Relaxed surfaces of Nb4GaC2 (Cmcm)

Miller indices refer to the conventional cell with roughly a = 3.3 Å, b = 10.7 Å, c = 11.3 Å. A slab's termination, or an adsorbate's site, needn't be the most stable one. Unless it was free, the lattice is the bulk crystal's, which may come from another functional.

A (130) slab (20 C, 10 Ga and 40 Nb atoms), relaxed in r2SCAN:
70
Lattice="7.2411 0 0 0 11.1959 0 0 0 25.957" pbc="T T F"
Ga 6.884 8.397 7.178
Nb 2.242 8.397 7.735
Nb 4.765 6.797 7.836
Nb 4.765 9.996 7.836
C 2.637 6.262 7.931
C 2.637 10.532 7.931
C 5.532 0.739 8.291
C 5.532 4.859 8.291
Nb 0.432 5.659 8.319
Nb 0.432 11.135 8.319
Ga 1.291 2.799 8.474
Nb 3.438 1.206 8.689
Nb 3.438 4.392 8.689
Nb 5.972 2.799 8.829
Ga 4.617 8.397 9.859
Nb 7.21 8.397 9.908
Nb 2.521 6.787 10.134
Nb 2.521 10.006 10.134
C 0.385 6.273 10.353
C 0.385 10.52 10.353
Nb 5.431 5.606 10.602
Nb 5.431 11.188 10.602
C 3.272 0.726 10.8
C 3.272 4.872 10.8
Nb 1.163 1.256 11.039
Nb 1.163 4.342 11.039
Nb 3.722 2.799 11.174
Ga 6.288 2.799 11.37
Ga 2.375 8.397 12.232
Nb 0.241 6.791 12.447
Nb 4.962 8.397 12.389
Nb 0.241 10.003 12.447
C 5.368 6.29 12.786
C 5.368 10.504 12.786
Nb 3.194 0 12.979
Nb 3.194 5.598 12.979
C 1.019 0.692 13.171
C 1.019 4.906 13.171
Nb 6.146 1.193 13.51
Nb 6.146 4.405 13.51
Nb 1.425 2.799 13.568
Ga 4.012 2.799 13.725
Ga 0.099 8.397 14.587
Nb 2.665 8.397 14.783
Nb 5.225 6.854 14.918
Nb 5.225 9.94 14.918
C 3.115 6.324 15.157
C 3.115 10.47 15.157
Nb 0.956 0.008 15.355
Nb 0.956 5.59 15.355
C 6.003 0.675 15.604
C 6.003 4.922 15.604
Nb 3.866 1.189 15.823
Nb 3.866 4.408 15.823
Nb 6.418 2.799 16.049
Ga 1.77 2.799 16.098
Nb 0.415 8.397 17.128
Nb 2.949 6.804 17.268
Nb 2.949 9.99 17.268
Ga 5.096 8.397 17.483
Nb 5.955 0.061 17.638
Nb 5.955 5.537 17.638
C 0.856 6.337 17.666
C 0.856 10.457 17.666
C 3.75 0.664 18.026
C 3.75 4.934 18.026
Nb 1.622 1.2 18.121
Nb 1.622 4.398 18.121
Nb 4.146 2.799 18.222
Ga 6.744 2.799 18.779

A (001) slab (4 C, 2 Ga and 8 Nb atoms), relaxed in r2SCAN with the first 5 atoms held:
14
Lattice="3.3013 0 0 1.6507 5.2831 0 0 0 24.3828" pbc="T T F"
Nb 0 0 10.189
C 1.651 1.44 10.877
Nb 3.301 2.777 11.395
Nb 1.651 0.865 12.988
Ga 1.651 4.155 12.988
Ga 3.301 1.287 7.144
Nb 3.301 4.561 7.626
Nb 1.651 2.461 8.939
C 3.301 3.827 9.546
Nb 3.301 2.755 14.55
C 1.651 1.425 15.099
Nb 1.651 5.198 15.691
C 3.301 3.872 16.561
Nb 1.651 2.528 16.89

A (023) slab (32 C, 16 Ga and 64 Nb atoms), relaxed in r2SCAN:
112
Lattice="6.6026 0 0 1.6507 19.4047 0 0 0 26.9726" pbc="T T F"
Nb 1.653 16.227 7.746
Nb 3.301 1.776 7.788
Nb 6.605 1.809 7.832
Nb 3.244 18.897 7.915
Nb 6.663 18.898 7.911
Nb 3.302 5.781 8.394
Nb 6.602 5.772 8.387
C 1.648 7.113 8.544
C 4.954 7.114 8.542
Ga 1.666 3.628 8.675
Ga 4.937 3.627 8.675
C 3.276 16.901 8.782
C 6.631 16.903 8.778
Ga 1.649 13.613 8.885
Ga 4.953 13.541 8.995
C 3.303 0.217 9.086
C 1.653 10.12 9.117
C 4.951 10.127 9.12
C 6.602 0.27 9.154
Nb 3.302 8.562 9.167
Nb 6.602 8.554 9.168
Nb 6.607 11.484 9.45
Nb 3.298 11.488 9.454
Nb 4.956 17.631 9.921
Nb 1.652 17.762 10.103
Nb 3.317 15.193 10.171
Nb 6.587 15.197 10.168
Nb 1.669 1.043 10.503
Nb 4.933 1.044 10.499
Nb 1.65 6.31 10.686
Nb 4.952 6.306 10.684
Nb 3.301 3.817 10.867
Nb 6.603 3.815 10.853
Nb 1.651 9.933 11.358
Nb 4.951 9.935 11.357
C 3.301 11.381 11.602
C 6.602 11.383 11.591
C 6.603 1.841 11.835
C 3.301 1.85 11.848
Ga 3.303 7.905 11.907
Ga 6.601 7.907 11.911
Nb 1.652 12.94 11.942
Nb 4.952 12.932 11.964
C 1.649 4.619 12.059
C 4.954 4.62 12.06
Ga 6.56 17.948 12.128
Ga 3.344 17.951 12.126
C 3.295 14.487 12.23
C 6.607 14.487 12.222
Nb 1.653 15.903 12.574
Nb 4.949 15.874 12.582
Nb 1.646 2.667 13
Nb 4.957 2.667 12.996
Nb 3.303 0.192 13.306
Nb 6.602 0.157 13.273
Nb 3.302 5.399 13.492
Nb 6.602 5.401 13.48
Nb 3.302 10.644 13.699
Nb 6.601 10.608 13.667
Nb 1.655 8.134 13.973
Nb 4.947 8.133 13.977
Nb 3.299 14.303 14.398
Nb 6.606 14.331 14.39
C 1.657 15.718 14.743
Ga 1.608 12.254 14.847
Ga 4.994 12.258 14.845
C 4.947 15.718 14.751
C 1.652 6.181 14.913
C 4.95 6.181 14.913
Nb 3.3 17.266 15.03
Nb 6.603 17.273 15.009
Ga 3.303 2.894 15.061
Ga 6.601 2.895 15.065
C 3.301 8.96 15.137
C 6.603 8.95 15.125
C 1.651 18.824 15.37
C 4.952 18.822 15.382
Nb 1.65 0.867 15.614
Nb 4.953 0.866 15.615
Nb 3.301 6.986 16.12
Nb 6.603 6.984 16.106
Nb 1.651 4.491 16.286
Nb 4.952 4.495 16.289
Nb 1.632 9.757 16.469
Nb 4.971 9.756 16.474
Nb 1.635 15.012 16.801
Nb 4.968 15.008 16.804
Nb 3.3 12.444 16.87
Nb 6.599 12.574 17.052
Nb 1.654 18.717 17.519
Nb 4.948 18.721 17.523
Nb 3.302 2.247 17.804
Nb 6.602 2.238 17.806
C 3.302 10.531 17.819
C 1.649 0.681 17.855
C 4.953 0.674 17.852
C 6.601 10.584 17.887
Ga 6.602 16.664 17.978
Ga 3.303 16.592 18.088
C 1.676 13.305 18.191
C 4.924 13.302 18.195
Ga 1.635 7.172 18.298
Ga 4.967 7.174 18.297
C 1.653 3.687 18.428
C 4.95 3.686 18.431
Nb 3.302 5.028 18.586
Nb 6.602 5.019 18.579
Nb 3.299 8.991 19.141
Nb 1.708 11.308 19.058
Nb 4.891 11.307 19.062
Nb 6.603 9.025 19.185
Nb 3.299 13.979 19.226

A (131) slab (20 C, 10 Ga and 40 Nb atoms), relaxed in r2SCAN with the first 27 atoms held:
70
Lattice="7.2411 0 0 2.2577 11.452 0 0 0 26.373" pbc="T T F"
Nb 2.726 9.932 11.167
C 7.788 10.559 11.526
Nb 5.683 11.004 11.919
Nb 4.752 5.239 12.1
Ga 6.886 6.851 12.179
Nb 7.709 3.953 12.344
C 2.647 4.672 12.274
Nb 2.228 6.818 12.334
Nb 5.949 1.088 12.355
C 5.53 3.234 12.414
Ga 1.291 1.054 12.509
Nb 3.425 2.667 12.589
Nb 4.752 8.354 12.77
C 2.647 8.799 13.162
Nb 7.709 9.426 13.522
C 5.53 10.052 13.881
Nb 3.425 10.497 14.273
Nb 2.494 4.732 14.454
Ga 4.629 6.345 14.534
C 7.631 4.166 14.629
Nb 3.692 0.581 14.709
Nb 5.451 3.446 14.699
Nb 7.211 6.312 14.688
C 3.272 2.727 14.769
Ga 6.274 0.548 14.864
Nb 1.168 2.16 14.944
Nb 2.494 7.847 15.124
Ga 4.144 7.979 7.245
Nb 2.022 6.309 7.539
Ga 5.917 2.257 7.594
C 2.88 4.394 7.578
C 7.171 5.722 7.558
Nb 3.369 2.438 7.766
Nb 5.003 5.08 7.827
Nb 6.701 7.831 7.782
Nb 0.785 3.785 7.958
Nb 1.983 9.333 8.183
C 7.109 9.841 8.415
Nb 4.922 10.35 8.958
C 2.783 11.044 9.088
Nb 5.673 0.057 9.516
Nb 7.067 5.726 9.823
Nb 0.947 1.54 9.886
Nb 4.504 7.337 9.934
Ga 1.917 7.383 9.879
Nb 2.736 4.488 10.024
C 4.933 5.191 9.952
Ga 3.526 1.517 10.129
C 7.794 3.711 10.091
Nb 5.669 3.155 10.212
Nb 7.029 8.852 10.466
C 4.899 9.306 10.811
C 7.652 8.306 15.504
Nb 5.471 8.898 15.821
C 3.273 9.604 16.233
Nb 8.334 10.038 16.68
Nb 7.502 4.249 16.794
Nb 3.274 2.957 16.89
Nb 1.492 0.141 17.03
Nb 4.958 5.795 16.997
C 5.416 3.69 17.078
Nb 6.228 1.746 17.16
C 1.101 2.27 17.185
Ga 2.415 5.711 17.346
Nb 7.478 7.235 17.38
Ga 4.022 0.363 17.511
C 5.4 7.718 17.905
Nb 3.242 8.381 17.926
C 8.241 8.879 18.455
Nb 6.252 9.461 18.657
